Relaxed point defects in SrBaZrTiN4 (P4mm)

Each is one defect in a periodic cell, named by the atoms that it adds and removes. Nearby atoms may have rearranged, and its site needn't be the most stable one. Unless it was free, the lattice is the bulk crystal's, which may come from another functional.

N in place of one Sr atom (Ba8N33Sr7Ti8Zr8, charge +1), loosely relaxed in r2SCAN:
64
Lattice="-8.022 -8.022 0 8.022 -8.022 0 0 -8.022 8.1685" pbc="T T T"
N -0.013 -8.027 0.905
Ba -1.978 -14.058 1.046
Ba 1.967 -14.082 1.04
Ba -2.115 -10.155 1.012
Ba 2.123 -10.129 1.017
Ba -6.059 -9.982 1.045
Ba -2.114 -5.886 1.006
Ba 2.121 -5.911 1.01
Ba 6.046 -10.005 1.053
N -4.02 -12.031 1.3
N 0.025 -11.987 1.297
N 4.003 -12.033 1.3
N -3.94 -8.021 1.301
N 3.992 -8.022 1.294
N 0.024 -4.058 1.298
N -0.008 -16.042 1.406
Zr -4.01 -12.033 3.32
Zr 0.007 -12.017 3.303
Zr 4.012 -12.032 3.32
Zr -3.989 -8.023 3.31
Zr -0.006 -8.023 3.311
Zr 4.008 -8.023 3.299
Zr 0.007 -4.027 3.305
Zr 0.003 -16.046 3.441
N -4.019 -14.041 4.141
N 4.029 -14.038 4.148
N -2.002 -12.021 4.126
N 6.02 -12.044 4.126
N 0.004 -9.974 4.094
N 4.003 -10.025 4.142
N -1.951 -8.022 4.106
N 1.952 -8.022 4.058
N 0.003 -6.071 4.093
N 0.006 -18.092 4.176
N -2.044 -16.043 4.174
N 2.051 -16.044 4.158
N 0.005 -13.996 4.174
N -6.014 -12.045 4.151
N 2.007 -12.021 4.151
N -3.993 -10.028 4.151
Ti -6.015 -14.038 4.724
Ti 6.01 -14.033 4.732
Ti -2.012 -10.033 4.731
Ti 2.008 -10.028 4.725
Ti -2.001 -18.046 4.759
Ti 2 -18.046 4.773
Ti -2.003 -14.041 4.76
Ti 2 -14.041 4.77
N -6.029 -14.075 6.533
N 6.052 -14.053 6.542
N -1.969 -10.011 6.541
N 1.992 -9.988 6.534
Sr -0.004 -19.962 6.641
N -2.138 -18.196 6.563
N 2.154 -18.188 6.574
Sr -3.915 -16.044 6.64
Sr 3.915 -16.043 6.642
N -2.139 -13.891 6.563
N 2.155 -13.899 6.571
Sr -0.004 -12.13 6.644
Sr -4.018 -12.03 6.607
Sr 4.002 -12.038 6.608
Sr -0.005 -8.021 6.683
N -0.03 -16.043 7.907

N in place of one Sr atom (Ba8N33Sr7Ti8Zr8, charge -1), loosely relaxed in r2SCAN:
64
Lattice="-8.022 -8.022 0 8.022 -8.022 0 0 -8.022 8.1685" pbc="T T T"
Ba -1.929 -9.952 0.954
Ba 1.952 -9.965 0.992
Ba 1.93 -6.097 0.951
Ba -1.978 -14.061 1.08
Ba 2.031 -14.071 1.097
Ba -5.965 -10.078 1.119
Ba 6.027 -10.064 1.092
Ba -1.926 -6.084 1.073
N 0.066 -16.109 1.326
N -3.968 -12.067 1.292
N 4.058 -12.08 1.276
N 0.032 -12.014 1.278
N -3.982 -8.082 1.329
N 3.999 -8.038 1.278
N 0.067 -4.034 1.332
N 0.018 -8.024 1.522
Zr -3.973 -12.062 3.293
Zr 4.04 -12.053 3.285
Zr 0.029 -12.043 3.291
Zr -3.966 -8.068 3.333
Zr 4.021 -8.047 3.29
Zr 0.052 -4.051 3.337
Zr 0.064 -16.101 3.356
Zr 0.037 -8.05 3.466
N -1.98 -16.061 4.02
N 0.027 -14.06 4.035
N -3.95 -14.062 4.102
N 4.047 -14.061 4.116
N -1.974 -12.089 4.106
N 2.033 -12.053 4.105
N 6.043 -12.072 4.114
N 4.036 -10.05 4.115
N 0.043 -18.12 4.171
N 2.08 -16.085 4.166
N -5.966 -12.073 4.163
N -3.964 -10.071 4.174
N 0.037 -10.08 4.252
N -1.984 -8.059 4.256
N 2.065 -8.05 4.26
N 0.038 -6.032 4.275
Ti -1.949 -14.107 4.646
Ti -1.983 -18.083 4.735
Ti 2.037 -14.061 4.736
Ti 2.045 -10.07 4.738
Ti 2.041 -18.085 4.783
Ti -5.969 -14.055 4.783
Ti 6.034 -14.061 4.772
Ti -1.986 -10.079 4.78
N -2.136 -18.214 6.516
N 2.17 -13.899 6.518
Sr 0.013 -20.027 6.64
N 2.189 -18.221 6.574
Sr 3.975 -16.068 6.639
N -2.414 -14.511 6.583
N -5.943 -14.054 6.602
N 6.037 -14.053 6.591
N -1.532 -13.646 6.586
N -1.971 -10.085 6.6
N 2.068 -10.089 6.573
Sr -4.152 -16.264 6.671
Sr 4.073 -12.1 6.684
Sr -4.066 -11.98 6.692
Sr 0.216 -11.9 6.661
Sr -0.021 -8.01 6.697

N in place of one Sr atom (Ba8N33Sr7Ti8Zr8, charge -3), loosely relaxed in r2SCAN:
64
Lattice="-8.022 -8.022 0 8.022 -8.022 0 0 -8.022 8.1685" pbc="T T T"
Ba -1.897 -6.104 0.93
Ba -1.88 -9.935 0.999
Ba 1.937 -9.918 0.951
Ba 1.96 -6.055 0.979
Ba -1.983 -13.98 1.055
Ba 2.029 -14.02 1.119
Ba -5.972 -9.989 1.074
Ba 6.03 -10.008 1.096
N -4.012 -12.015 1.308
N 0.09 -12.041 1.324
N 4.024 -12.002 1.284
N 4.027 -8.003 1.301
N -4.01 -7.948 1.335
N 0.038 -4.006 1.283
N 0.029 -16.019 1.387
N 0.06 -7.981 1.504
Zr -4.001 -12.006 3.308
Zr 0.034 -12.007 3.326
Zr 4.041 -12.017 3.298
Zr -3.995 -7.99 3.336
Zr 4.035 -8.015 3.325
Zr 0.019 -3.995 3.306
Zr 0.008 -16.011 3.426
Zr 0.043 -7.991 3.442
N 6.041 -12.058 4.008
N 0.008 -18.052 4.148
N -2.017 -16.01 4.115
N -3.995 -14.014 4.116
N -5.995 -12.015 4.147
N -1.989 -11.993 4.1
N -3.984 -10.005 4.136
N 4.047 -10.034 4.138
N 2.052 -16.02 4.183
N 0.024 -13.974 4.185
N 4.027 -14.02 4.156
N 2.027 -12.006 4.161
N 0.023 -10.014 4.214
N -1.992 -8.002 4.18
N 2.057 -8.002 4.253
N 0.037 -5.976 4.251
Ti -1.996 -10.01 4.748
Ti 2.018 -18.026 4.772
Ti -5.981 -14.005 4.76
Ti -1.995 -13.992 4.752
Ti 2.039 -14 4.794
Ti 6.027 -14.019 4.754
Ti 2.022 -10.018 4.772
Ti -1.995 -18.038 4.853
N -2.124 -13.785 6.532
N -1.824 -18.813 6.622
N 2.201 -18.17 6.552
Sr 3.989 -15.999 6.635
N 6.053 -14.127 6.57
N -5.978 -13.993 6.589
N 2.202 -13.866 6.578
Sr 0.018 -12.055 6.639
N -1.972 -10 6.575
N 1.935 -10.012 6.587
Sr 0.125 -20.149 6.658
N -2.501 -17.584 6.726
Sr -4.059 -15.872 6.692
Sr -3.971 -11.977 6.682
Sr 3.975 -11.898 6.743
Sr -0.02 -8.026 6.672

N in place of one Sr atom (Ba8N33Sr7Ti8Zr8, charge -2, atomic moments summing to 0.6 μB), loosely relaxed in r2SCAN:
64
Lattice="-8.022 -8.022 0 8.022 -8.022 0 0 -8.022 8.1685" pbc="T T T"
Ba -1.892 -9.951 0.941
Ba 1.943 -6.121 0.934
Ba 1.949 -9.979 0.965
Ba -1.985 -14.065 1.08
Ba 2.059 -14.076 1.08
Ba -5.984 -10.066 1.097
Ba 6.061 -10.074 1.073
Ba -1.905 -6.11 1.053
N -3.967 -12.06 1.276
N 4.047 -12.056 1.278
N 0.038 -12.048 1.287
N -3.998 -8.106 1.317
N 4.027 -8.061 1.285
N 0.08 -4.028 1.323
N 0.05 -16.081 1.373
N 0.046 -8.05 1.505
Zr -3.973 -12.063 3.282
Zr 0.027 -12.06 3.305
Zr 4.042 -12.063 3.284
Zr -3.97 -8.066 3.32
Zr 4.035 -8.048 3.302
Zr 0.051 -4.045 3.324
Zr 0.046 -16.085 3.408
Zr 0.043 -8.059 3.445
N -1.994 -16.06 4.096
N -3.964 -14.059 4.08
N 0.025 -14.05 4.116
N 4.056 -14.066 4.107
N -1.983 -12.069 4.085
N 2.039 -12.061 4.109
N 6.047 -12.074 4.098
N 4.043 -10.06 4.116
N 0.041 -18.12 4.179
N 2.081 -16.082 4.169
N -5.972 -12.069 4.151
N -3.968 -10.065 4.156
N 0.041 -10.085 4.24
N -1.98 -8.054 4.211
N 2.066 -8.056 4.249
N 0.038 -6.036 4.225
Ti 2.049 -14.068 4.749
Ti 6.04 -14.061 4.748
Ti 2.051 -10.074 4.745
Ti -1.978 -18.095 4.751
Ti 2.053 -18.095 4.786
Ti -5.981 -14.057 4.766
Ti -1.98 -14.082 4.757
Ti -1.984 -10.063 4.763
N -2.121 -18.265 6.529
N 2.221 -13.917 6.528
Sr 0.028 -20.04 6.635
N 2.218 -18.248 6.571
Sr 3.987 -16.08 6.635
N -2.585 -14.413 6.644
N -6.027 -14.054 6.582
N 6.06 -14.07 6.571
N 2.061 -10.085 6.573
N -1.973 -10.004 6.58
Sr -4.112 -16.245 6.665
N -1.632 -13.469 6.658
Sr -3.992 -12.057 6.702
Sr 4.073 -12.097 6.676
Sr 0.195 -11.943 6.654
Sr -0.008 -8.021 6.676

N in place of one Zr atom (Ba8N33Sr8Ti8Zr7, charge +1), loosely relaxed in r2SCAN:
64
Lattice="-8.022 -8.022 0 8.022 -8.022 0 0 -8.022 8.1685" pbc="T T T"
Ba -1.969 -9.977 1.02
Ba 1.94 -9.99 1.037
Ba -1.975 -6.069 1.02
Ba 1.946 -6.056 1.043
Ba -2.124 -13.932 1.084
Ba 2.094 -13.925 1.08
Ba -5.925 -10.139 1.081
Ba 5.898 -10.131 1.083
N -0.019 -16.043 1.29
N -0.002 -12.094 1.332
N -4.008 -12.026 1.291
N 4.012 -12.037 1.291
N -4.086 -8.022 1.342
N 4.07 -8.022 1.322
N -0.003 -3.95 1.331
N 0.006 -8.022 1.372
N 0.006 -16.043 2.43
Zr -4.011 -12.031 3.325
Zr 4.012 -12.034 3.326
Zr 0.003 -8.021 3.347
Zr 4.022 -8.021 3.345
Zr 0.001 -12.046 3.355
Zr -4.022 -8.022 3.363
Zr 0.002 -3.998 3.355
N -4.024 -14.031 4.138
N -6.008 -12.041 4.142
N -2.013 -12.02 4.142
N 2.014 -12.024 4.141
N 6.01 -12.045 4.143
N 3.998 -10.033 4.137
N 4.023 -14.03 4.152
N -3.999 -10.035 4.152
N 0.001 -10.031 4.187
N -2.005 -8.022 4.192
N 2.011 -8.022 4.201
N 0.001 -6.012 4.189
N -0.001 -18.118 4.312
N -2.081 -16.044 4.313
N 2.082 -16.044 4.341
N -0.001 -13.971 4.31
Ti -1.992 -18.032 4.752
Ti 1.982 -18.036 4.767
Ti -1.992 -14.055 4.752
Ti 1.982 -14.051 4.768
Ti -6.014 -14.031 4.752
Ti 6.005 -14.031 4.755
Ti -2.016 -10.035 4.754
Ti 2.008 -10.034 4.752
Sr -0.01 -16.044 6.272
Sr -0.015 -8.021 6.487
N -2.032 -18.08 6.574
N 2.045 -18.093 6.587
N -6.018 -14.051 6.587
N -2.031 -14.007 6.575
N 2.045 -13.993 6.588
N 6.039 -14.047 6.588
Sr -4.021 -12.036 6.625
Sr 4.001 -12.028 6.624
N -1.981 -10.016 6.588
N 2.003 -10.013 6.586
Sr -0.011 -20.053 6.666
Sr -4.025 -16.043 6.66
Sr 4 -16.044 6.666
Sr -0.011 -12.034 6.662

N in place of one Zr atom (Ba8N33Sr8Ti8Zr7, charge -1), loosely relaxed in r2SCAN:
64
Lattice="-8.022 -8.022 0 8.022 -8.022 0 0 -8.022 8.1685" pbc="T T T"
Ba 1.96 -9.974 1.048
Ba -1.952 -6.068 1.049
Ba 1.948 -6.067 1.038
Ba -2.113 -13.928 1.083
Ba 2.102 -13.928 1.076
Ba -5.905 -10.135 1.091
Ba 5.896 -10.136 1.094
Ba -1.964 -9.97 1.056
N 0.004 -12.104 1.332
N -4.007 -12.032 1.273
N 4.012 -12.041 1.273
N -4.089 -8.016 1.329
N 4.097 -8.017 1.335
N 0.005 -3.927 1.332
N -0.013 -16.041 1.378
N 0.012 -8.021 1.385
N 0.004 -16.04 2.525
Zr -4.008 -12.031 3.315
Zr 4.013 -12.029 3.315
Zr 0.002 -12.05 3.367
Zr -4.033 -8.022 3.366
Zr 0.002 -8.019 3.36
Zr 4.031 -8.023 3.367
Zr 0.001 -3.989 3.367
N -4.027 -14.018 4.136
N 4.032 -14.017 4.133
N 5.998 -12.051 4.132
N -5.996 -12.047 4.129
N -2.023 -12.011 4.132
N 2.026 -12.014 4.131
N -3.988 -10.045 4.135
N 3.993 -10.046 4.14
N 0.003 -10.024 4.2
N -2.003 -8.02 4.194
N 2.006 -8.021 4.2
N 0.002 -6.014 4.199
N 0 -18.17 4.4
N -2.126 -16.043 4.398
N 2.129 -16.042 4.394
N 0.001 -13.916 4.39
Ti -6.007 -14.026 4.746
Ti 6.003 -14.025 4.748
Ti -2.019 -10.038 4.75
Ti -1.989 -18.028 4.777
Ti 1.983 -18.028 4.775
Ti -1.989 -14.056 4.775
Ti 1.983 -14.055 4.772
Ti 2.014 -10.038 4.754
Sr -0.008 -16.037 6.163
Sr -0.009 -8.017 6.489
N -2.053 -18.104 6.61
N 2.072 -18.105 6.607
Sr 3.985 -16.042 6.648
N -6.012 -14.043 6.582
N -2.051 -13.979 6.608
N 2.07 -13.976 6.604
N 6.033 -14.047 6.584
Sr -0.009 -12.055 6.647
Sr -4.02 -12.029 6.605
Sr 4.006 -12.033 6.606
N -1.987 -10.017 6.587
N 2.008 -10.022 6.591
Sr -0.008 -20.036 6.651
Sr -3.994 -16.043 6.652

N in place of one Zr atom (Ba8N33Sr8Ti8Zr7, charge -3, atomic moments summing to 1.2 μB), loosely relaxed in r2SCAN:
64
Lattice="-8.022 -8.022 0 8.022 -8.022 0 0 -8.022 8.1685" pbc="T T T"
N -0.003 -16.046 0.609
Ba -1.985 -14.062 1.121
Ba 1.974 -14.05 1.115
Ba -6.043 -10.01 1.118
Ba -2 -10.007 1.097
Ba 1.99 -10.022 1.097
Ba 6.033 -9.998 1.122
Ba -1.993 -6.033 1.091
Ba 1.984 -6.018 1.093
N -4.002 -12.031 1.283
N 4.02 -12.035 1.283
N 0 -12.076 1.358
N -4.057 -8.018 1.357
N 0.014 -8.022 1.372
N 4.062 -8.018 1.361
N 0.001 -3.96 1.36
N 0.012 -16.038 1.872
Zr -4.009 -12.032 3.306
Zr 4.011 -12.03 3.307
Zr 0 -8.02 3.342
Zr 0.004 -12.051 3.395
Zr -4.029 -8.021 3.396
Zr 4.032 -8.02 3.397
Zr 0.004 -3.99 3.397
N -4.022 -14.017 4.13
N 4.027 -14.015 4.126
N -5.994 -12.043 4.125
N -2.025 -12.019 4.123
N 2.026 -12.02 4.125
N 5.996 -12.043 4.122
N -3.995 -10.047 4.127
N 4 -10.046 4.131
N 0.002 -10.03 4.186
N -2.008 -8.02 4.184
N 2.008 -8.02 4.185
N 0.002 -6.012 4.187
N 0.002 -18.193 4.508
N -2.149 -16.042 4.506
N 2.156 -16.042 4.512
N 0.002 -13.891 4.508
Ti -5.99 -14.008 4.748
Ti 5.985 -14.006 4.747
Ti -2.037 -10.056 4.747
Ti 2.032 -10.054 4.749
Ti -1.985 -18.024 4.824
Ti 1.98 -18.025 4.825
Ti -1.984 -14.059 4.822
Ti 1.98 -14.059 4.825
Sr -0.01 -16.041 6.19
Sr -0.011 -8.02 6.398
N -5.974 -14.005 6.57
N 5.989 -13.997 6.569
N -2.031 -10.063 6.569
N 2.046 -10.057 6.571
Sr -0.006 -20.03 6.679
N -2.079 -18.133 6.656
N 2.098 -18.132 6.657
Sr -3.988 -16.043 6.68
Sr 3.978 -16.043 6.677
N -2.081 -13.952 6.654
N 2.1 -13.952 6.656
Sr -0.006 -12.058 6.681
Sr -4.018 -12.031 6.701
Sr 4.003 -12.03 6.701

N in place of one Zr atom (Ba8N33Sr8Ti8Zr7, charge -5), loosely relaxed in r2SCAN:
64
Lattice="-8.022 -8.022 0 8.022 -8.022 0 0 -8.022 8.1685" pbc="T T T"
N 0.011 -16.04 0.483
Ba 1.86 -14.183 1.125
Ba -2.01 -10.029 1.109
Ba 2.006 -10.022 1.112
Ba -6.167 -9.875 1.146
Ba -2.017 -6.01 1.1
Ba 2.011 -6.015 1.11
Ba -1.834 -14.199 1.153
Ba 6.192 -9.86 1.171
N -4.004 -12.027 1.275
N -0.003 -12.044 1.347
N 4.015 -12.032 1.274
N -4.026 -8.023 1.345
N 4.029 -8.022 1.348
N -0.005 -3.998 1.346
N 0.008 -8.016 1.365
N 0.03 -16.029 1.832
Zr -4.009 -12.032 3.288
Zr 4.014 -12.027 3.286
Zr -0.002 -8.022 3.338
Zr 0.002 -12.058 3.386
Zr -4.043 -8.022 3.385
Zr 4.033 -8.022 3.388
Zr 0.002 -3.981 3.385
N -4.015 -14.02 4.112
N 4.018 -14.018 4.102
N -5.998 -12.042 4.096
N -2.025 -12.021 4.122
N 2.024 -12.022 4.101
N 5.995 -12.042 4.12
N -4.002 -10.047 4.113
N 4.004 -10.045 4.122
N -2.026 -8.021 4.141
N 2.017 -8.022 4.149
N 0.004 -10.04 4.153
N 0.002 -6.002 4.152
N -0.001 -18.204 4.549
N -2.156 -16.044 4.539
N 0 -13.884 4.549
N 2.166 -16.044 4.578
Ti -5.985 -14.001 4.735
Ti 5.974 -14 4.738
Ti -2.044 -10.061 4.742
Ti 2.035 -10.062 4.746
Ti -1.996 -18.033 4.842
Ti 1.987 -18.032 4.842
Ti -1.994 -14.052 4.836
Ti 1.986 -14.053 4.84
Sr -0.012 -16.044 6.193
Sr -0.029 -8.019 6.406
N -5.946 -13.973 6.541
N 5.972 -13.99 6.545
N -2.047 -10.072 6.551
N 2.074 -10.089 6.553
Sr -0.018 -20.059 6.704
N 2.111 -18.161 6.673
N -2.094 -18.142 6.674
Sr -4.03 -16.041 6.695
Sr 3.994 -16.04 6.711
N -2.09 -13.945 6.668
N 2.109 -13.928 6.671
Sr -0.017 -12.021 6.705
Sr -4.009 -12.032 6.761
Sr 4.006 -12.032 6.763

N in place of one Zr atom (Ba8N33Sr8Ti8Zr7, charge -2, atomic moments summing to 0.6 μB), loosely relaxed in r2SCAN:
64
Lattice="-8.022 -8.022 0 8.022 -8.022 0 0 -8.022 8.1685" pbc="T T T"
N -0.011 -16.049 0.761
Ba -2.041 -14.01 1.131
Ba 2.09 -13.947 1.091
Ba -5.993 -10.059 1.129
Ba 5.924 -10.111 1.08
Ba -1.982 -9.996 1.079
Ba 1.958 -9.99 1.074
Ba -1.974 -6.057 1.079
Ba 1.976 -6.036 1.074
N -4.006 -12.028 1.281
N 4.016 -12.032 1.288
N -4.077 -8.015 1.347
N 0.011 -12.1 1.35
N 0.013 -8.018 1.387
N 4.083 -8.031 1.354
N -0.005 -3.945 1.352
N 0.017 -16.038 1.951
Zr -4.01 -12.032 3.31
Zr 4.014 -12.031 3.324
Zr 0.005 -12.053 3.386
Zr -4.034 -8.018 3.384
Zr 0 -8.021 3.361
Zr 4.036 -8.021 3.388
Zr 0.002 -3.987 3.387
N -4.029 -14.017 4.14
N 4.033 -14.017 4.14
N -5.996 -12.049 4.139
N -2.024 -12.012 4.129
N 2.028 -12.014 4.135
N 5.999 -12.05 4.137
N -3.99 -10.045 4.137
N 3.995 -10.046 4.143
N 0.002 -10.028 4.198
N -2.007 -8.022 4.195
N 2.008 -8.02 4.197
N 0.004 -6.013 4.201
N 0.001 -18.183 4.471
N -2.139 -16.041 4.472
N 2.146 -16.04 4.474
N 0.001 -13.896 4.477
Ti -2.027 -10.045 4.749
Ti -1.984 -18.023 4.807
Ti 1.977 -18.022 4.808
Ti -1.983 -14.06 4.808
Ti 1.977 -14.059 4.809
Ti -6 -14.018 4.755
Ti 5.993 -14.015 4.757
Ti 2.024 -10.046 4.759
Sr -0.009 -16.042 6.207
Sr -0.011 -8.022 6.439
N -2.069 -18.119 6.641
N 2.089 -18.121 6.64
N -5.999 -14.031 6.59
N -2.072 -13.96 6.642
N 2.088 -13.963 6.642
N 6.009 -14.019 6.585
Sr -4.018 -12.03 6.628
N -2.004 -10.037 6.582
N 2.031 -10.042 6.587
Sr -0.015 -20.026 6.673
Sr -3.991 -16.046 6.67
Sr 3.981 -16.03 6.671
Sr 0 -12.057 6.672
Sr 4.005 -12.032 6.674

N in place of one Zr atom (Ba8N33Sr8Ti8Zr7, charge -4, atomic moments summing to 0.6 μB), loosely relaxed in r2SCAN:
64
Lattice="-8.022 -8.022 0 8.022 -8.022 0 0 -8.022 8.1685" pbc="T T T"
N -0.003 -16.042 0.533
Ba -1.898 -14.113 1.149
Ba 1.905 -14.11 1.125
Ba -6.127 -9.952 1.126
Ba -2.01 -10.019 1.103
Ba 1.999 -10.01 1.103
Ba 6.127 -9.955 1.149
Ba -2.02 -6.022 1.098
Ba 2.011 -6.03 1.099
N -4.006 -12.029 1.278
N 4.014 -12.028 1.278
N -4.056 -8.023 1.35
N 0.004 -12.044 1.355
N 0.008 -8.017 1.372
N 4.068 -8.024 1.355
N 0.004 -4.003 1.355
N 0.015 -16.04 1.838
Zr -4.008 -12.032 3.295
Zr 4.013 -12.03 3.295
Zr 0 -8.021 3.343
Zr 0.002 -12.043 3.395
Zr -4.038 -8.02 3.388
Zr 4.037 -8.02 3.391
Zr 0.003 -3.995 3.395
N -4.017 -14.017 4.121
N 4.024 -14.017 4.114
N -5.995 -12.041 4.113
N -2.026 -12.017 4.122
N 2.027 -12.021 4.111
N 5.997 -12.045 4.12
N -3.998 -10.045 4.116
N 4.005 -10.044 4.12
N 0.004 -10.033 4.171
N -2.015 -8.02 4.172
N 2.015 -8.02 4.175
N 0.004 -6.007 4.171
N 0 -18.206 4.539
N -2.146 -16.042 4.513
N 2.152 -16.042 4.522
N 0 -13.877 4.539
Ti -5.985 -14.006 4.746
Ti 5.977 -14.004 4.746
Ti -2.045 -10.058 4.746
Ti 2.037 -10.056 4.746
Ti -1.987 -18.029 4.83
Ti 1.981 -18.029 4.831
Ti -1.986 -14.054 4.829
Ti 1.981 -14.055 4.83
Sr -0.007 -16.043 6.194
Sr -0.027 -8.021 6.403
N -5.954 -13.988 6.56
N 5.976 -13.996 6.56
N -2.047 -10.065 6.561
N 2.071 -10.074 6.559
Sr -0.015 -20.037 6.691
N -2.088 -18.133 6.662
N 2.108 -18.138 6.662
Sr -4.012 -16.04 6.69
Sr 3.984 -16.039 6.694
N -2.086 -13.95 6.661
N 2.106 -13.946 6.661
Sr -4.014 -12.034 6.735
Sr -0.014 -12.043 6.691
Sr 4.007 -12.032 6.737

N in place of one Ti atom (Ba8N33Sr8Ti7Zr8, charge +1), loosely relaxed in r2SCAN:
64
Lattice="-8.022 -8.022 0 8.022 -8.022 0 0 -8.022 8.1685" pbc="T T T"
Ba -2.019 -14.035 0.998
Ba -5.996 -10.057 1.041
Ba -2.042 -10.086 1.082
Ba 2.027 -9.999 1.065
Ba 5.986 -9.97 1.098
Ba -2.043 -6.017 1.102
Ba 1.993 -6.014 1.054
Ba 2.072 -14.036 1.173
N 4.052 -11.94 1.226
N -3.974 -8.113 1.232
N 0.018 -16.031 1.299
N 0.016 -12.043 1.298
N 0.003 -8.015 1.282
N 3.999 -7.956 1.344
N 0 -4.019 1.281
N -4.023 -12.099 1.351
Zr 4.019 -12.018 3.244
Zr -4.004 -8.032 3.25
Zr 0.078 -16.139 3.288
Zr 0.082 -11.936 3.287
Zr -0.013 -8.009 3.296
Zr 4.021 -7.981 3.347
Zr -0.016 -4.024 3.296
Zr -4 -12.078 3.354
N 4.246 -14.036 3.75
N 2.048 -16.267 3.924
N 2.051 -11.81 3.921
N -0.02 -18.061 4.086
N -1.905 -15.898 4.132
N -1.903 -12.175 4.133
N -6.029 -12.069 4.114
N -0.022 -10.015 4.087
N 1.995 -7.985 4.114
N -0.029 -6.016 4.141
N 6.027 -11.976 4.212
N -3.942 -10.113 4.187
N 4.081 -9.941 4.187
N -1.994 -8.078 4.209
N -4.038 -14.041 4.371
N 0.398 -14.036 4.547
Ti -2.006 -18.06 4.733
Ti 2.016 -18.071 4.698
Ti 5.97 -14.038 4.681
Ti -2.007 -10.014 4.738
Ti 2.015 -10.006 4.692
Ti -6.072 -14.038 4.792
Ti -2.146 -14.037 4.848
N 1.223 -14.041 5.406
N 1.938 -14.044 6.344
N 1.975 -17.985 6.54
Sr 4.082 -16.139 6.534
N 5.814 -14.038 6.526
Sr 4.083 -11.933 6.543
N 1.976 -10.09 6.533
N -1.995 -18.078 6.571
N -6.115 -14.039 6.616
N -1.952 -14.035 6.65
N -1.999 -10 6.577
Sr -0.028 -20.096 6.661
Sr -0.192 -16.248 6.741
Sr -4.092 -16.063 6.71
Sr -4.096 -12.018 6.704
Sr -0.186 -11.826 6.741
Sr -0.028 -7.983 6.66

N in place of one Ti atom (Ba8N33Sr8Ti7Zr8, charge -1), loosely relaxed in r2SCAN:
64
Lattice="-8.022 -8.022 0 8.022 -8.022 0 0 -8.022 8.1685" pbc="T T T"
Ba -2.014 -14.035 1.058
Ba -6.015 -10.034 1.065
Ba -2.009 -10.035 1.097
Ba 2.001 -10.018 1.066
Ba 6.01 -10.022 1.104
Ba -1.998 -6.02 1.067
N -0.034 -16.074 1.241
N -0.022 -12.007 1.246
N 4.047 -11.992 1.236
N -3.965 -8.065 1.234
Ba 2.004 -6.014 1.157
Ba 2.012 -14.043 1.261
N 0.026 -8.005 1.349
N 0.024 -4.025 1.347
N -4.023 -12.055 1.353
N 4 -8 1.353
Zr 0.004 -16.042 3.268
Zr 0.009 -12.039 3.274
Zr 4.013 -12.027 3.264
Zr -4.002 -8.03 3.261
Zr -3.997 -12.031 3.369
Zr 0.001 -8.029 3.366
Zr 4.024 -8.024 3.369
Zr 0 -4.002 3.364
N 2.012 -16.257 3.838
N 4.225 -14.04 3.821
N -0.195 -14.042 3.885
N 2.011 -11.835 3.876
N -0.023 -18.056 4.215
N -2.013 -16.068 4.221
N -4.019 -14.038 4.205
N -6.014 -12.041 4.19
N -2.009 -12.008 4.214
N 6.027 -12.005 4.203
N -3.978 -10.042 4.221
N -0.021 -10.021 4.209
N 4.039 -10.013 4.216
N -1.99 -8.052 4.211
N 2.009 -8.01 4.189
N 0.01 -6.014 4.191
Ti 2.004 -18.021 4.714
Ti -1.973 -14.037 4.725
Ti 5.988 -14.039 4.702
Ti 2.003 -10.054 4.716
Ti -2.007 -18.048 4.758
Ti -6.019 -14.037 4.797
Ti -2.004 -10.029 4.762
N 2.002 -14.038 5.311
N 1.988 -14.029 6.455
N 5.828 -14.033 6.549
N -1.998 -18.059 6.61
N 2.013 -17.871 6.564
Sr -0.146 -16.186 6.626
Sr 4.149 -16.181 6.609
N -6.023 -14.037 6.628
N -1.843 -14.037 6.574
Sr -0.144 -11.892 6.625
Sr 4.143 -11.891 6.614
N 2.008 -10.188 6.565
N -1.996 -10.021 6.615
Sr 0.007 -20.067 6.679
Sr -4.028 -16.034 6.683
Sr -4.026 -12.048 6.679
Sr 0.009 -8.011 6.678

N in place of one Ti atom (Ba8N33Sr8Ti7Zr8, charge -3), relaxed in r2SCAN:
64
Lattice="-8.022 -8.022 0 8.022 -8.022 0 0 -8.022 8.1685" pbc="T T T"
Ba -2.023 -14.03 1.012
Ba -6.006 -10.046 1.015
Ba -2.012 -10.022 1.005
Ba 1.993 -10.011 1.02
Ba -1.987 -6.025 1.019
Ba 2.007 -14.034 1.141
Ba 6.017 -10.027 1.069
N 0.001 -16.055 1.239
N 4.032 -12.021 1.233
N -4.002 -12.038 1.306
N -0.018 -12.017 1.257
N -4 -8.032 1.26
N 0.007 -8.023 1.304
N 4.045 -8.049 1.301
N -0.017 -3.987 1.298
Ba 2.005 -6.019 1.359
Zr 0.02 -16.029 3.273
Zr 0.027 -12.058 3.289
Zr -3.98 -12.006 3.316
Zr 4.003 -12.045 3.268
Zr -0.024 -8.05 3.313
Zr 4.045 -8.051 3.311
Zr -4.04 -7.992 3.293
Zr -0.021 -3.985 3.31
N -0.198 -14.045 3.941
N 2.015 -11.831 3.92
N 1.995 -16.233 3.96
N 4.2 -14.025 3.951
N -4.027 -14.039 4.068
N -6.009 -12.057 4.066
N 2.008 -8.004 4.066
N 0.029 -6.022 4.077
N -0.019 -18.067 4.16
N -2.015 -16.072 4.162
N -2.014 -12.004 4.189
N 6.037 -12.011 4.155
N -3.984 -10.032 4.174
N -0.024 -10.018 4.186
N 4.042 -10.015 4.166
N -1.999 -8.044 4.161
Ti 2 -18.062 4.69
Ti -6.016 -14.041 4.718
Ti -2.017 -14.042 4.692
Ti 6.028 -14.035 4.685
Ti -2.008 -10.026 4.733
Ti 2.006 -10.014 4.686
Ti -2.005 -18.049 4.755
N 2.025 -18.088 6.535
N 6.052 -14.051 6.528
N -6.011 -14.042 6.542
N -2.03 -14.031 6.536
Sr 3.813 -12.229 6.54
N 2.005 -10.001 6.532
Sr -0.05 -20.012 6.643
N -1.992 -18.046 6.577
Sr 4.13 -16.168 6.61
Sr -3.976 -16.087 6.641
Sr 0.191 -15.85 6.551
Sr -4.03 -12.045 6.646
Sr -0.132 -11.908 6.608
N -2.003 -10.019 6.579
Sr 0.009 -8.004 6.646
N 2.441 -14.473 6.826
N 1.567 -13.601 6.807
